Relaxed crystal structures

BiTa2S7 (I4/mcm), relaxed in r2SCAN+rVV10:
{"group": "I4/mcm", "cell": {"a": 5.756, "c": 22.137}, "sites": [["Bi", "4b", 0, 0.5, 0.25], ["Ta", "8f", 0, 0, 0.0705], ["S", "4a", 0, 0, 0.25], ["S", "8h", 0.164, 0.664, 0], ["S", "16l", 0.165, 0.665, 0.3747]]}

BiTa2S7 (P21/m), relaxed in r2SCAN+rVV10:
{"group": "P2_1/m", "cell": {"a": 16.612, "b": 3.493, "c": 9.008, "beta": 126.26}, "sites": [["Ta", "2e", 0.0697, 0.25, 0.2501], ["Ta", "2e", 0.4359, 0.25, 0.0837], ["Bi", "2e", 0.3101, 0.75, 0.2908], ["S", "2e", 0.095, 0.75, 0.0799], ["S", "2e", -0.0306, 0.75, 0.286], ["S", "2e", 0.1189, 0.75, 0.4964], ["S", "2e", 0.2583, 0.25, 0.4419], ["S", "2e", 0.4994, 0.75, 0.3206], ["S", "2e", 0.2742, 0.25, 1.0109], ["S", "2e", 0.6086, 0.25, 0.1493]]}

BiTa2S7 (P-1), relaxed in r2SCAN+rVV10:
{"group": "P-1", "cell": {"a": 5.95, "b": 11.317, "c": 23.495, "alpha": 87.16, "beta": 93.55, "gamma": 82.31}, "sites": [["Bi", "2i", 0.2594, 0.0085, 0.0597], ["Bi", "2i", 0.7499, 0.2326, 0.0605], ["Bi", "2i", 0.2066, 0.5052, 0.0712], ["Bi", "2i", 0.8337, 0.7232, 0.0707], ["S", "2i", 0.7347, 0.9893, 0.0549], ["S", "2i", 0.2647, 0.2549, 0.0438], ["S", "2i", 0.7595, 0.4717, 0.0412], ["S", "2i", 0.2669, 0.7695, 0.0534], ["Ta", "2i", 0.1237, 0.0462, 0.3764], ["Ta", "2i", 0.3734, 0.2956, 0.3768], ["Ta", "2i", 0.6227, 0.5457, 0.3769], ["Ta", "2i", 0.8734, 0.7963, 0.3766], ["Ta", "2i", 0.5903, 0.0625, 0.2508], ["Ta", "2i", 0.8378, 0.3117, 0.251], ["Ta", "2i", 0.0873, 0.5602, 0.2518], ["Ta", "2i", 0.3389, 0.8105, 0.2512], ["S", "2i", 0.227, 0.1815, 0.296], ["S", "2i", 0.4758, 0.4302, 0.2966], ["S", "2i", 0.7255, 0.6804, 0.2968], ["S", "2i", -0.0238, 0.9309, 0.2962], ["S", "2i", 0.4496, 0.1027, 0.4355], ["S", "2i", 0.699, 0.3526, 0.4358], ["S", "2i", 0.948, 0.6034, 0.4358], ["S", "2i", 0.1987, 0.8536, 0.4355], ["S", "2i", 0.0795, 0.2243, 0.4354], ["S", "2i", 0.3295, 0.4743, 0.4355], ["S", "2i", 0.5805, 0.7247, 0.4355], ["S", "2i", 0.8303, 0.9749, 0.4353], ["S", "2i", 0.4859, 0.9268, 0.3305], ["S", "2i", 0.7363, 0.1766, 0.3306], ["S", "2i", -0.0151, 0.4262, 0.3311], ["S", "2i", 0.2357, 0.6765, 0.3312], ["S", "2i", 0.6284, 0.8829, 0.1914], ["S", "2i", 0.8858, 0.1325, 0.1912], ["S", "2i", 0.1302, 0.384, 0.1905], ["S", "2i", 0.3852, 0.6301, 0.1923], ["S", "2i", 0.2618, 1.0046, 0.1916], ["S", "2i", 0.5145, 0.2552, 0.1898], ["S", "2i", 0.7607, 0.5057, 0.1912], ["S", "2i", 0.0089, 0.7545, 0.1929]]}

BiTa2S7 (P21/m), relaxed in r2SCAN+rVV10:
{"group": "P2_1/m", "cell": {"a": 17.238, "b": 3.49, "c": 8.957, "beta": 124.4}, "sites": [["Ta", "2e", 0.0835, 0.25, 0.2479], ["Ta", "2e", 0.2664, 0.75, 0.1735], ["Bi", "2e", 0.4095, 0.25, 0.0305], ["S", "2e", 0.0843, 0.75, 0.0463], ["S", "2e", 0.0051, 0.75, 0.3306], ["S", "2e", 0.149, 0.75, 0.4992], ["S", "2e", 0.2581, 0.25, 0.3622], ["S", "2e", 0.2257, 0.25, 0.9427], ["S", "2e", 0.4227, 0.75, 0.3127], ["S", "2e", 0.6092, 0.25, 0.2061]]}

BiTa2S7 (P21/m), relaxed in r2SCAN+rVV10:
{"group": "P2_1/m", "cell": {"a": 8.958, "b": 3.49, "c": 14.244, "beta": 93.15}, "sites": [["Bi", "2e", 0.1209, 0.25, 0.4095], ["Ta", "2e", 0.5929, 0.25, 0.7336], ["Ta", "2e", 0.6644, 0.25, 0.0835], ["S", "2e", 0.0969, 0.25, 0.6092], ["S", "2e", 0.1499, 0.25, 0.8509], ["S", "2e", 0.1745, 0.25, 0.9948], ["S", "2e", 0.217, 0.25, 0.2257], ["S", "2e", 0.538, 0.25, 0.9157], ["S", "2e", 0.604, 0.25, 0.2582], ["S", "2e", 0.6101, 0.25, 0.5773]]}

BiTa2S7 (P21/m), relaxed in r2SCAN+rVV10:
{"group": "P2_1/m", "cell": {"a": 13.834, "b": 3.503, "c": 9.038, "beta": 84.98}, "sites": [["Ta", "2e", 0.7545, 0.25, 0.4154], ["Ta", "2e", 0.9361, 0.75, 0.1059], ["Bi", "2e", 0.5688, 0.75, 0.1365], ["S", "2e", 0.7607, 0.75, 0.2161], ["S", "2e", 0.6794, 0.75, 0.5909], ["S", "2e", 0.829, 0.75, 0.5793], ["S", "2e", 0.9365, 0.25, 0.306], ["S", "2e", 0.1139, 0.75, 0.0615], ["S", "2e", 0.5728, 0.25, 0.3651], ["S", "2e", 0.6244, 0.25, 0.9135]]}

BiTa2S7 (P-1), relaxed in r2SCAN+rVV10:
{"group": "P-1", "cell": {"a": 16.553, "b": 7.291, "c": 8.808, "alpha": 89.92, "beta": 124.38, "gamma": 91.81}, "sites": [["Ta", "2i", 0.0853, 0.1011, 0.2596], ["Ta", "2i", 0.0839, 0.6564, 0.2484], ["Bi", "2i", 0.273, 0.3794, 0.1985], ["Ta", "2i", 0.2741, 0.877, 0.1738], ["Ta", "2i", 0.4229, 0.1346, 0.0621], ["Bi", "2i", 0.4129, 0.626, 0.0372], ["S", "2i", 0.0837, 0.3723, 0.0676], ["S", "2i", 0.0884, 0.8924, 0.0435], ["S", "2i", 0.005, 0.379, 0.3237], ["S", "2i", -0.0038, 0.8674, 0.334], ["S", "2i", 0.1535, 0.3841, 0.489], ["S", "2i", 0.1437, 0.8767, 0.5178], ["S", "2i", 0.2709, 0.0989, 0.3853], ["S", "2i", 0.2712, 0.669, 0.3854], ["S", "2i", 0.2493, 0.1159, 0.9486], ["S", "2i", 0.2245, 0.6535, 0.938], ["S", "2i", 0.4719, 0.35, 0.2954], ["S", "2i", 0.4425, 0.8897, 0.2953], ["S", "2i", 0.5991, 0.1024, 0.1756], ["S", "2i", 0.6134, 0.662, 0.1775]]}

BiTa2S7 (C2/m), relaxed in r2SCAN+rVV10:
{"group": "C2/m", "cell": {"a": 21.823, "b": 3.411, "c": 10.921, "beta": 88.39}, "sites": [["Ta", "4i", 0.3361, 0, 0.0374], ["Ta", "4i", 0.3375, 0.5, 0.6873], ["Bi", "4i", 0.5152, 0, 0.7312], ["S", "4i", 0.2822, 0.5, 0.9041], ["S", "4i", 0.3273, 0.5, 0.2115], ["S", "4i", 0.4199, 0.5, 0.0442], ["S", "4i", 0.389, 0, 0.8217], ["S", "4i", 0.2533, 0, 0.6598], ["S", "4i", 0.3521, 0, 0.5231], ["S", "4i", 0.4539, 0.5, 0.6097]]}

BiTa2S7 (P21/m), relaxed in r2SCAN+rVV10:
{"group": "P2_1/m", "cell": {"a": 13.437, "b": 3.475, "c": 10.024, "beta": 113.02}, "sites": [["Ta", "2e", -0.0062, 0.25, 0.1762], ["Ta", "2e", 0.4827, 0.75, 0.1453], ["Bi", "2e", 0.3082, 0.75, 0.3818], ["S", "2e", 0.0976, 0.75, 0.1041], ["S", "2e", 0.8438, 0.75, 0.1344], ["S", "2e", -0.0378, 0.75, 0.3398], ["S", "2e", 0.1704, 0.25, 0.4106], ["S", "2e", 0.3536, 0.25, 0.1451], ["S", "2e", 0.5658, 0.75, 0.4004], ["S", "2e", 0.6094, 0.25, 0.126]]}

BiTa2S7 (P21/m), relaxed in r2SCAN+rVV10:
{"group": "P2_1/m", "cell": {"a": 14.003, "b": 3.472, "c": 9.796, "beta": 112.07}, "sites": [["Ta", "2e", 0.9909, 0.25, 0.1806], ["Ta", "2e", 0.269, 0.75, 0.3307], ["Bi", "2e", 0.5117, 0.75, 0.1906], ["S", "2e", 0.0891, 0.75, 0.1025], ["S", "2e", 0.8483, 0.75, 0.1371], ["S", "2e", 0.9583, 0.75, 0.3461], ["S", "2e", 0.1668, 0.25, 0.3989], ["S", "2e", 0.3194, 0.25, 0.1932], ["S", "2e", 0.4052, 0.75, 0.5438], ["S", "2e", 0.6198, 0.25, 0.1109]]}

BiTa2S7 (Pm), relaxed in r2SCAN+rVV10:
{"group": "Pm", "cell": {"a": 16.967, "b": 3.49, "c": 9.302, "beta": 127.23}, "sites": [["Ta", "1a", 0.0835, 0, 0.248], ["Ta", "1b", 0.9139, 0.5, 0.746], ["Ta", "1b", 0.2803, 0.5, 0.2101], ["Bi", "1a", 0.4277, 0, 0.0817], ["Ta", "1b", 0.5887, 0.5, 0.9714], ["Bi", "1a", 0.7085, 0, 0.7832], ["S", "1b", 0.088, 0.5, 0.0584], ["S", "1a", 0.9095, 0, 0.9376], ["S", "1b", -0.0022, 0.5, 0.3129], ["S", "1a", 0.0031, 0, 0.6886], ["S", "1b", 0.1488, 0.5, 0.4968], ["S", "1a", 0.8522, 0, 0.4986], ["S", "1a", 0.2695, 0, 0.3885], ["S", "1b", 0.7265, 0.5, 0.5888], ["S", "1a", 0.2387, 0, 0.9833], ["S", "1b", 0.7501, 0.5, 0.0624], ["S", "1b", 0.4456, 0.5, 0.3629], ["S", "1a", 0.5279, 0, 0.7404], ["S", "1a", 0.621, 0, 0.1891], ["S", "1b", 0.3998, 0.5, 0.8467]]}

BiTa2S7 (P-1), relaxed in r2SCAN+rVV10:
{"group": "P-1", "cell": {"a": 6.717, "b": 7.002, "c": 17.368, "alpha": 87.79, "beta": 89.44, "gamma": 89.8}, "sites": [["Bi", "2i", 0.1382, 0.0622, 0.404], ["Bi", "2i", 0.3554, 0.5407, 0.594], ["Ta", "2i", 0.0046, 0.8136, 0.8663], ["Ta", "2i", 0.2428, 0.6857, 0.2261], ["Ta", "2i", 0.2555, 0.3041, 0.7782], ["Ta", "2i", 0.4988, 0.1849, 0.1353], ["S", "2i", 0.0018, 0.1846, 0.8716], ["S", "2i", 0.008, 0.252, 0.6706], ["S", "2i", 0.0093, 0.5782, 0.7526], ["S", "2i", 0.2236, 0.9051, 0.541], ["S", "2i", 0.243, 0.0603, 0.2301], ["S", "2i", 0.2484, 0.4445, 0.1074], ["S", "2i", 0.2502, 0.1402, 0.0251], ["S", "2i", 0.253, 0.9348, 0.7685], ["S", "2i", 0.2515, 0.8625, 0.9748], ["S", "2i", 0.2535, 0.5549, 0.8956], ["S", "2i", 0.282, 0.4092, 0.455], ["S", "2i", 0.4901, 0.7813, 0.3265], ["S", "2i", 0.4953, 0.8167, 0.1282], ["S", "2i", 0.495, 0.4263, 0.2475]]}

PbTa2S7 (P21/m), relaxed in r2SCAN+rVV10:
{"group": "P2_1/m", "cell": {"a": 17.214, "b": 3.513, "c": 9.009, "beta": 127.5}, "sites": [["Ta", "2e", 0.0716, 0.25, 0.2547], ["Ta", "2e", 0.4258, 0.25, 0.0748], ["Pb", "2e", 0.3217, 0.75, 0.3228], ["S", "2e", 0.0915, 0.75, 0.0813], ["S", "2e", -0.0302, 0.75, 0.2786], ["S", "2e", 0.1189, 0.75, 0.4985], ["S", "2e", 0.2519, 0.25, 0.4458], ["S", "2e", 0.4996, 0.75, 0.3172], ["S", "2e", 0.2762, 0.25, 1.0063], ["S", "2e", 0.6041, 0.25, 0.1441]]}

PbTa2S7 (C2/m), relaxed in r2SCAN+rVV10:
{"group": "C2/m", "cell": {"a": 34.471, "b": 3.439, "c": 6.943, "beta": 104.29}, "sites": [["Pb", "4i", 0.2042, 0, 0.0543], ["Ta", "4i", 0.0694, 0, 0.8862], ["Ta", "4i", 0.3835, 0, 0.5715], ["S", "4i", 0.0666, 0, 0.2513], ["S", "4i", 0.1281, 0, 0.7008], ["S", "4i", 0.1687, 0, 0.4151], ["S", "4i", 0.2441, 0, 0.7469], ["S", "4i", 0.3807, 0, 0.942], ["S", "4i", 0.4445, 0, 0.3868], ["S", "4i", 0.487, 0, 0.126]]}
